Relaxed point defects in Zr4GaC2 (Cmcm)

Each is one defect in a periodic cell, named by the atoms that it adds and removes. Nearby atoms may have rearranged, and its site needn't be the most stable one. Unless it was free, the lattice is the bulk crystal's, which may come from another functional.

O in place of one C atom (C19Ga10OZr40), relaxed in r2SCAN:
70
Lattice="-8.5612 -5.6776 0 17.1224 0 0 0 0 11.8756" pbc="T T T"
Zr -5.139 -5.674 0.005
Zr 5.146 -5.674 0.005
Zr 0.004 -0.004 0.019
C -1.709 -1.54 0.718
C 1.716 -1.54 0.718
C 5.153 -1.537 0.717
C 11.977 -1.537 0.717
O 8.565 -1.589 0.759
Zr -3.422 -2.973 1.269
Zr 0.004 -2.978 1.267
Zr 3.429 -2.973 1.269
Zr 6.835 -2.979 1.268
Zr 10.295 -2.98 1.268
Ga -5.134 -4.422 2.965
Ga -1.696 -4.431 2.963
Ga 1.703 -4.431 2.963
Ga 5.141 -4.423 2.965
Ga 8.565 -4.42 2.954
Zr 1.718 -0.864 2.965
Zr 5.143 -0.865 2.972
Zr 8.565 -0.888 2.997
Zr 11.986 -0.865 2.972
Zr 15.412 -0.864 2.965
Zr -3.417 -2.975 4.668
Zr 0.004 -2.975 4.669
Zr 3.424 -2.975 4.668
Zr 6.85 -2.974 4.665
Zr 10.279 -2.974 4.665
C -1.707 -1.544 5.221
C 1.714 -1.544 5.221
C 5.137 -1.545 5.22
C 8.565 -1.534 5.204
C 11.992 -1.545 5.22
Zr -5.132 -5.673 5.939
Zr -1.705 -5.674 5.941
Zr 1.713 -5.674 5.941
Zr 5.14 -5.673 5.939
Zr 8.565 -5.67 5.936
C -3.42 -4.129 6.652
C 0.004 -4.129 6.657
C 3.427 -4.129 6.652
C 6.853 -4.129 6.654
C 10.277 -4.129 6.654
Zr -1.708 -2.699 7.204
Zr 1.715 -2.699 7.204
Zr 5.14 -2.697 7.203
Zr 8.565 -2.695 7.203
Zr 11.99 -2.697 7.203
Zr -6.856 -4.794 8.913
Zr -3.419 -4.81 8.904
Zr 0.004 -4.81 8.914
Zr 3.426 -4.81 8.904
Zr 6.863 -4.794 8.913
Ga 6.857 -1.26 8.919
Ga 10.272 -1.26 8.919
Ga 0.004 -1.25 8.912
Ga 3.419 -1.247 8.907
Ga 13.711 -1.247 8.907
Zr -1.705 -2.693 10.612
Zr 1.712 -2.693 10.612
Zr 5.128 -2.7 10.61
Zr 8.565 -2.72 10.618
Zr 12.002 -2.7 10.61
C 0.004 -4.163 11.173
C -3.417 -4.144 11.165
C 3.424 -4.144 11.165
C 6.86 -4.117 11.168
C 10.269 -4.117 11.168
Zr -1.763 -5.639 11.851
Zr 1.77 -5.639 11.851

Cl in place of one C atom (C19ClGa10Zr40), relaxed in r2SCAN:
70
Lattice="-8.5612 -5.6776 0 17.1224 0 0 0 0 11.8756" pbc="T T T"
Zr 0 -0.021 0.025
C -1.713 -1.546 0.716
C 1.713 -1.546 0.716
C 5.144 -1.537 0.715
C 11.978 -1.537 0.715
Cl 8.561 -1.45 0.771
Zr 6.732 -3.095 1.281
Zr 10.39 -3.095 1.281
Zr -3.431 -2.966 1.258
Zr 0 -2.985 1.258
Zr 3.431 -2.966 1.258
Ga -5.103 -4.452 3.007
Ga 5.103 -4.452 3.007
Ga -1.725 -4.407 2.962
Ga 1.725 -4.407 2.962
Ga 8.561 -4.426 2.961
Zr 1.713 -0.869 2.959
Zr 5.162 -0.877 2.976
Zr 11.961 -0.877 2.976
Zr 15.409 -0.869 2.959
Zr 8.561 -0.824 3.191
Zr -3.425 -2.969 4.672
Zr 0 -2.988 4.667
Zr 3.425 -2.969 4.672
Zr 6.849 -2.987 4.68
Zr 10.274 -2.987 4.68
C -1.712 -1.547 5.218
C 1.712 -1.547 5.218
C 5.136 -1.547 5.226
C 11.987 -1.547 5.226
C 8.561 -1.549 5.274
Zr -5.13 -5.677 5.934
Zr 5.13 -5.677 5.934
Zr 0 -0.005 5.929
Zr -1.716 -5.677 5.968
Zr 1.716 -5.677 5.968
C -3.426 -4.127 6.649
C 3.426 -4.127 6.649
C 0 -4.119 6.663
C 6.849 -4.145 6.658
C 10.273 -4.145 6.658
Zr -1.712 -2.694 7.198
Zr 1.712 -2.694 7.198
Zr 5.144 -2.704 7.205
Zr 8.561 -2.718 7.23
Zr 11.978 -2.704 7.205
Zr -6.845 -4.834 8.9
Zr -3.431 -4.799 8.889
Zr 0 -4.791 8.908
Zr 3.431 -4.799 8.889
Zr 6.845 -4.834 8.9
Ga 0 -1.261 8.896
Ga 3.435 -1.26 8.893
Ga 13.688 -1.26 8.893
Ga 6.853 -1.235 8.908
Ga 10.269 -1.235 8.908
Zr 8.561 -2.817 10.523
Zr -1.71 -2.669 10.601
Zr 1.71 -2.669 10.601
Zr 5.135 -2.693 10.594
Zr 11.988 -2.693 10.594
C -3.448 -4.119 11.138
C 3.448 -4.119 11.138
C 0 -4.128 11.152
C 6.847 -4.147 11.151
C 10.275 -4.147 11.151
Zr -1.869 -5.575 11.78
Zr 1.869 -5.575 11.78
Zr 3.411 -0.004 11.867
Zr 13.711 -0.004 11.867

As in place of one C atom (AsC19Ga10Zr40), relaxed in r2SCAN:
70
Lattice="-8.5612 -5.6776 0 17.1224 0 0 0 0 11.8756" pbc="T T T"
Zr 0 -0.023 0.016
C -1.71 -1.55 0.715
C 1.71 -1.55 0.715
C 5.117 -1.546 0.709
C 12.006 -1.546 0.709
As 8.561 -1.429 0.767
Zr 6.712 -3.103 1.287
Zr 10.411 -3.103 1.287
Zr -3.424 -2.967 1.257
Zr 0 -2.994 1.256
Zr 3.424 -2.967 1.257
Ga -5.093 -4.463 3.023
Ga 5.093 -4.463 3.023
Ga -1.744 -4.394 2.972
Ga 1.744 -4.394 2.972
Ga 8.561 -4.428 2.973
Zr 1.708 -0.872 2.964
Zr 5.164 -0.879 2.974
Zr 11.958 -0.879 2.974
Zr 15.414 -0.872 2.964
Zr 8.561 -0.777 3.231
Zr -3.431 -2.963 4.677
Zr 0 -2.989 4.667
Zr 3.431 -2.963 4.677
Zr 6.852 -2.986 4.686
Zr 10.27 -2.986 4.686
C -1.715 -1.548 5.221
C 1.715 -1.548 5.221
C 5.137 -1.544 5.231
C 11.985 -1.544 5.231
C 8.561 -1.561 5.305
Zr -5.13 -5.676 5.932
Zr 5.13 -5.676 5.932
Zr 0 -0.01 5.93
Zr 6.837 0.001 5.976
Zr 10.285 0.001 5.976
C -3.428 -4.124 6.648
C 3.428 -4.124 6.648
C 0 -4.117 6.661
C 6.849 -4.149 6.656
C 10.274 -4.149 6.656
Zr -1.712 -2.693 7.199
Zr 1.712 -2.693 7.199
Zr 5.147 -2.706 7.207
Zr 8.561 -2.725 7.234
Zr 11.975 -2.706 7.207
Zr -6.831 -4.853 8.891
Zr 6.831 -4.853 8.891
Zr -3.437 -4.796 8.886
Zr 0 -4.784 8.901
Zr 3.437 -4.796 8.886
Ga 0 -1.26 8.89
Ga 3.444 -1.266 8.892
Ga 13.678 -1.266 8.892
Ga 6.855 -1.225 8.9
Ga 10.267 -1.225 8.9
Zr 8.561 -2.833 10.501
Zr -1.713 -2.67 10.594
Zr 1.713 -2.67 10.594
Zr 5.149 -2.69 10.589
Zr 11.973 -2.69 10.589
C 6.844 -4.16 11.148
C 10.278 -4.16 11.148
C -3.458 -4.103 11.13
C 0 -4.079 11.129
C 3.458 -4.103 11.13
Zr -1.886 -5.581 11.777
Zr 1.886 -5.581 11.777
Zr 3.41 -0.009 11.859
Zr 13.712 -0.009 11.859

Si in place of one C atom (C19Ga10SiZr40), relaxed in r2SCAN:
70
Lattice="-8.5612 -5.6776 0 17.1224 0 0 0 0 11.8756" pbc="T T T"
Zr 0 -0.018 0.01
C -1.708 -1.55 0.715
C 1.708 -1.55 0.715
C 5.106 -1.544 0.705
C 12.017 -1.544 0.705
Si 8.561 -1.435 0.765
Zr 6.722 -3.093 1.284
Zr 10.401 -3.093 1.284
Zr -3.422 -2.964 1.258
Zr 0 -3 1.256
Zr 3.422 -2.964 1.258
Ga -5.095 -4.464 3.015
Ga 5.095 -4.464 3.015
Ga -1.746 -4.388 2.971
Ga 1.746 -4.388 2.971
Ga 8.561 -4.422 2.967
Zr 1.701 -0.871 2.965
Zr 5.177 -0.878 2.966
Zr 11.946 -0.878 2.966
Zr 15.421 -0.871 2.965
Zr 8.561 -0.768 3.221
Zr -3.433 -2.963 4.676
Zr 0 -2.988 4.668
Zr 3.433 -2.963 4.676
Zr 6.852 -2.989 4.689
Zr 10.27 -2.989 4.689
C -1.717 -1.549 5.223
C 1.717 -1.549 5.223
C 5.137 -1.545 5.231
C 11.985 -1.545 5.231
C 8.561 -1.567 5.303
Zr 0 -0.013 5.935
Zr 3.431 -0.001 5.933
Zr 13.691 -0.001 5.933
Zr 6.839 -0.002 5.969
Zr 10.284 -0.002 5.969
C -3.427 -4.125 6.646
C 3.427 -4.125 6.646
C 0 -4.12 6.663
C 6.849 -4.149 6.656
C 10.274 -4.149 6.656
Zr -1.711 -2.696 7.201
Zr 1.711 -2.696 7.201
Zr 5.147 -2.708 7.207
Zr 8.561 -2.723 7.237
Zr 11.976 -2.708 7.207
Zr -6.832 -4.851 8.895
Zr 6.832 -4.851 8.895
Zr -3.436 -4.796 8.89
Zr 0 -4.794 8.904
Zr 3.436 -4.796 8.89
Ga 0 -1.258 8.89
Ga 3.445 -1.266 8.892
Ga 13.677 -1.266 8.892
Ga 6.848 -1.224 8.894
Ga 10.274 -1.224 8.894
Zr 8.561 -2.815 10.512
Zr -1.711 -2.673 10.594
Zr 1.711 -2.673 10.594
Zr 5.153 -2.688 10.595
Zr 11.969 -2.688 10.595
C 6.84 -4.166 11.147
C 10.282 -4.166 11.147
C -3.454 -4.102 11.131
C 0 -4.081 11.131
C 3.454 -4.102 11.131
Zr -1.869 -5.588 11.792
Zr 1.869 -5.588 11.792
Zr 3.412 -0.006 11.86
Zr 13.711 -0.006 11.86

N in place of one C atom (C19Ga10NZr40), relaxed in r2SCAN:
70
Lattice="-8.5612 -5.6776 0 17.1224 0 0 0 0 11.8756" pbc="T T T"
Zr -5.137 -5.676 0.003
Zr -1.715 -5.675 -0.001
Zr 1.715 -5.675 -0.001
Zr 5.137 -5.676 0.003
Zr 0 0 0.007
N 8.561 -1.565 0.729
C -1.712 -1.545 0.715
C 1.712 -1.545 0.715
C 5.144 -1.544 0.715
C 11.978 -1.544 0.715
Zr -3.425 -2.977 1.268
Zr 0 -2.976 1.268
Zr 3.425 -2.977 1.268
Zr 6.855 -2.965 1.264
Zr 10.268 -2.965 1.264
Ga -5.141 -4.422 2.963
Ga -1.704 -4.43 2.966
Ga 1.704 -4.43 2.966
Ga 5.141 -4.422 2.963
Ga 8.561 -4.425 2.96
Zr 1.714 -0.867 2.967
Zr 5.136 -0.866 2.969
Zr 8.561 -0.88 2.954
Zr 11.986 -0.866 2.969
Zr 15.409 -0.867 2.967
Zr -3.423 -2.977 4.668
Zr 0 -2.974 4.67
Zr 3.423 -2.977 4.668
Zr 6.849 -2.973 4.664
Zr 10.274 -2.973 4.664
C -1.711 -1.545 5.222
C 1.711 -1.545 5.222
C 5.136 -1.547 5.221
C 8.561 -1.539 5.207
C 11.986 -1.547 5.221
Zr -5.137 -5.676 5.938
Zr -1.71 -5.676 5.936
Zr 1.71 -5.676 5.936
Zr 5.137 -5.676 5.938
Zr 8.561 -5.674 5.936
C -3.424 -4.133 6.652
C 0 -4.134 6.653
C 3.424 -4.133 6.652
C 6.849 -4.129 6.651
C 10.273 -4.129 6.651
Zr -1.712 -2.703 7.205
Zr 1.712 -2.703 7.205
Zr 5.136 -2.701 7.204
Zr 8.561 -2.699 7.199
Zr 11.987 -2.701 7.204
Zr -6.856 -4.799 8.91
Zr -3.423 -4.813 8.907
Zr 0 -4.814 8.91
Zr 3.423 -4.813 8.907
Zr 6.856 -4.799 8.91
Ga 0 -1.252 8.91
Ga 3.418 -1.251 8.908
Ga 6.852 -1.262 8.914
Ga 10.27 -1.262 8.914
Ga 13.705 -1.251 8.908
Zr -1.711 -2.705 10.611
Zr 1.711 -2.705 10.611
Zr 5.131 -2.703 10.61
Zr 8.561 -2.696 10.627
Zr 11.991 -2.703 10.61
C -3.42 -4.14 11.165
C 0 -4.148 11.166
C 3.42 -4.14 11.165
C 6.854 -4.123 11.166
C 10.268 -4.123 11.166

B in place of one C atom (BC19Ga10Zr40), relaxed in r2SCAN:
70
Lattice="-8.5612 -5.6776 0 17.1224 0 0 0 0 11.8756" pbc="T T T"
Zr 0 -0.002 -0.001
C -1.71 -1.546 0.714
C 1.71 -1.546 0.714
C 5.122 -1.543 0.711
B 8.561 -1.52 0.704
C 12 -1.543 0.711
Zr -3.421 -2.97 1.267
Zr 0 -2.978 1.267
Zr 3.421 -2.97 1.267
Zr 6.815 -3.003 1.273
Zr 10.308 -3.003 1.273
Ga -5.126 -4.432 2.979
Ga -1.722 -4.415 2.97
Ga 1.722 -4.415 2.97
Ga 5.126 -4.432 2.979
Ga 8.561 -4.416 2.969
Zr 1.707 -0.863 2.97
Zr 5.145 -0.868 2.967
Zr 11.977 -0.868 2.967
Zr 15.415 -0.863 2.97
Zr 8.561 -0.845 3.03
Zr -3.426 -2.971 4.672
Zr 0 -2.979 4.668
Zr 3.426 -2.971 4.672
Zr 6.849 -2.982 4.679
Zr 10.274 -2.982 4.679
C 8.561 -1.558 5.244
C -1.714 -1.547 5.226
C 1.714 -1.547 5.226
C 5.136 -1.547 5.228
C 11.987 -1.547 5.228
Zr 0 -0.006 5.942
Zr 3.427 -0.002 5.937
Zr 6.846 -0.003 5.942
Zr 10.276 -0.003 5.942
Zr 13.696 -0.002 5.937
C -3.425 -4.131 6.649
C 3.425 -4.131 6.649
C 0 -4.13 6.654
C 6.849 -4.137 6.655
C 10.273 -4.137 6.655
Zr -1.711 -2.704 7.205
Zr 1.711 -2.704 7.205
Zr 5.139 -2.706 7.207
Zr 8.561 -2.706 7.217
Zr 11.984 -2.706 7.207
Zr -6.842 -4.825 8.905
Zr -3.427 -4.807 8.905
Zr 0 -4.81 8.906
Zr 3.427 -4.807 8.905
Zr 6.842 -4.825 8.905
Ga 0 -1.253 8.901
Ga 3.432 -1.257 8.903
Ga 13.69 -1.257 8.903
Ga 6.843 -1.242 8.898
Ga 10.279 -1.242 8.898
Zr -1.711 -2.694 10.604
Zr 1.711 -2.694 10.604
Zr 5.141 -2.699 10.606
Zr 8.561 -2.733 10.576
Zr 11.981 -2.699 10.606
C -3.43 -4.123 11.155
C 0 -4.118 11.158
C 3.43 -4.123 11.155
C 6.842 -4.144 11.156
C 10.28 -4.144 11.156
Zr -1.751 -5.653 11.859
Zr 1.751 -5.653 11.859
Zr 3.421 -0.001 11.872
Zr 13.701 -0.001 11.872

S in place of one C atom (C19Ga10SZr40), relaxed in r2SCAN:
70
Lattice="-8.5612 -5.6776 0 17.1224 0 0 0 0 11.8756" pbc="T T T"
Zr 0 -0.018 0.017
C -1.711 -1.548 0.715
C 1.711 -1.548 0.715
C 5.131 -1.542 0.711
C 11.992 -1.542 0.711
S 8.561 -1.462 0.752
Zr 6.745 -3.071 1.28
Zr 10.377 -3.071 1.28
Zr -3.426 -2.969 1.261
Zr 0 -2.984 1.261
Zr 3.426 -2.969 1.261
Ga -5.107 -4.449 3.005
Ga -1.728 -4.407 2.968
Ga 1.728 -4.407 2.968
Ga 5.107 -4.449 3.005
Ga 8.561 -4.426 2.967
Zr 1.712 -0.87 2.963
Zr 5.155 -0.875 2.977
Zr 11.967 -0.875 2.977
Zr 15.411 -0.87 2.963
Zr 8.561 -0.822 3.159
Zr -3.426 -2.967 4.674
Zr 0 -2.984 4.667
Zr 3.426 -2.967 4.674
Zr 6.849 -2.984 4.681
Zr 10.273 -2.984 4.681
C -1.713 -1.546 5.22
C 1.713 -1.546 5.22
C 5.136 -1.545 5.227
C 11.986 -1.545 5.227
C 8.561 -1.55 5.271
Zr -5.131 -5.676 5.935
Zr 5.131 -5.676 5.935
Zr 0 -0.005 5.93
Zr -1.718 -5.676 5.964
Zr 1.718 -5.676 5.964
C -3.426 -4.127 6.65
C 3.426 -4.127 6.65
C 0 -4.121 6.659
C 6.849 -4.142 6.657
C 10.274 -4.142 6.657
Zr -1.712 -2.695 7.2
Zr 1.712 -2.695 7.2
Zr 5.143 -2.703 7.206
Zr 8.561 -2.716 7.225
Zr 11.98 -2.703 7.206
Zr -6.841 -4.836 8.897
Zr -3.43 -4.802 8.892
Zr 0 -4.791 8.904
Zr 3.43 -4.802 8.892
Zr 6.841 -4.836 8.897
Ga 0 -1.26 8.896
Ga 3.435 -1.26 8.895
Ga 13.687 -1.26 8.895
Ga 6.854 -1.236 8.905
Ga 10.269 -1.236 8.905
Zr 8.561 -2.805 10.527
Zr -1.712 -2.677 10.601
Zr 1.712 -2.677 10.601
Zr 5.136 -2.696 10.594
Zr 11.987 -2.696 10.594
C -3.444 -4.118 11.141
C 0 -4.106 11.144
C 3.444 -4.118 11.141
C 6.846 -4.149 11.152
C 10.276 -4.149 11.152
Zr -1.842 -5.599 11.803
Zr 1.842 -5.599 11.803
Zr 3.415 -0.004 11.867
Zr 13.707 -0.004 11.867

F in place of one C atom (C19FGa10Zr40), relaxed in r2SCAN:
70
Lattice="-8.5612 -5.6776 0 17.1224 0 0 0 0 11.8756" pbc="T T T"
Zr -5.15 -5.672 0.002
Zr 5.157 -5.672 0.002
Zr 0.003 -0.01 0.031
C -1.711 -1.54 0.719
C 1.718 -1.54 0.719
C 5.165 -1.526 0.718
C 11.965 -1.526 0.717
F 8.564 -1.57 0.808
Zr -3.428 -2.963 1.265
Zr 0.004 -2.983 1.259
Zr 3.435 -2.963 1.266
Zr 6.779 -3.044 1.28
Zr 10.35 -3.045 1.28
Ga -5.116 -4.436 2.98
Ga -1.699 -4.426 2.955
Ga 1.706 -4.426 2.955
Ga 5.123 -4.436 2.98
Ga 8.564 -4.416 2.951
Zr 1.716 -0.862 2.96
Zr 5.159 -0.869 2.972
Zr 11.971 -0.869 2.972
Zr 15.414 -0.863 2.96
Zr 8.565 -0.881 3.103
Zr -3.415 -2.972 4.666
Zr 0.004 -2.982 4.666
Zr 3.422 -2.972 4.666
Zr 6.848 -2.982 4.673
Zr 10.281 -2.982 4.673
C -1.707 -1.545 5.219
C 1.715 -1.545 5.219
C 5.137 -1.547 5.221
C 8.565 -1.539 5.23
C 11.993 -1.547 5.221
Zr -5.128 -5.673 5.937
Zr 5.135 -5.673 5.937
Zr 8.565 -5.674 5.932
Zr -1.706 -5.676 5.955
Zr 1.713 -5.676 5.955
C -3.422 -4.126 6.648
C 3.429 -4.126 6.648
C 0.004 -4.122 6.663
C 6.854 -4.137 6.658
C 10.276 -4.137 6.658
Zr -1.707 -2.695 7.2
Zr 1.715 -2.695 7.2
Zr 5.145 -2.698 7.202
Zr 8.565 -2.702 7.219
Zr 11.985 -2.698 7.202
Zr -6.854 -4.809 8.911
Zr -3.422 -4.799 8.894
Zr 0.004 -4.802 8.918
Zr 3.429 -4.799 8.894
Zr 6.862 -4.809 8.911
Ga 0.004 -1.253 8.905
Ga 3.428 -1.25 8.901
Ga 13.701 -1.25 8.901
Ga 6.854 -1.245 8.916
Ga 10.276 -1.245 8.916
Zr 8.565 -2.782 10.561
Zr -1.703 -2.669 10.609
Zr 1.71 -2.669 10.609
Zr 5.132 -2.692 10.607
Zr 11.997 -2.692 10.607
C 0.004 -4.18 11.179
C -3.43 -4.136 11.154
C 3.437 -4.136 11.154
C 6.859 -4.124 11.163
C 10.271 -4.124 11.163
Zr -1.844 -5.583 11.802
Zr 1.852 -5.582 11.802
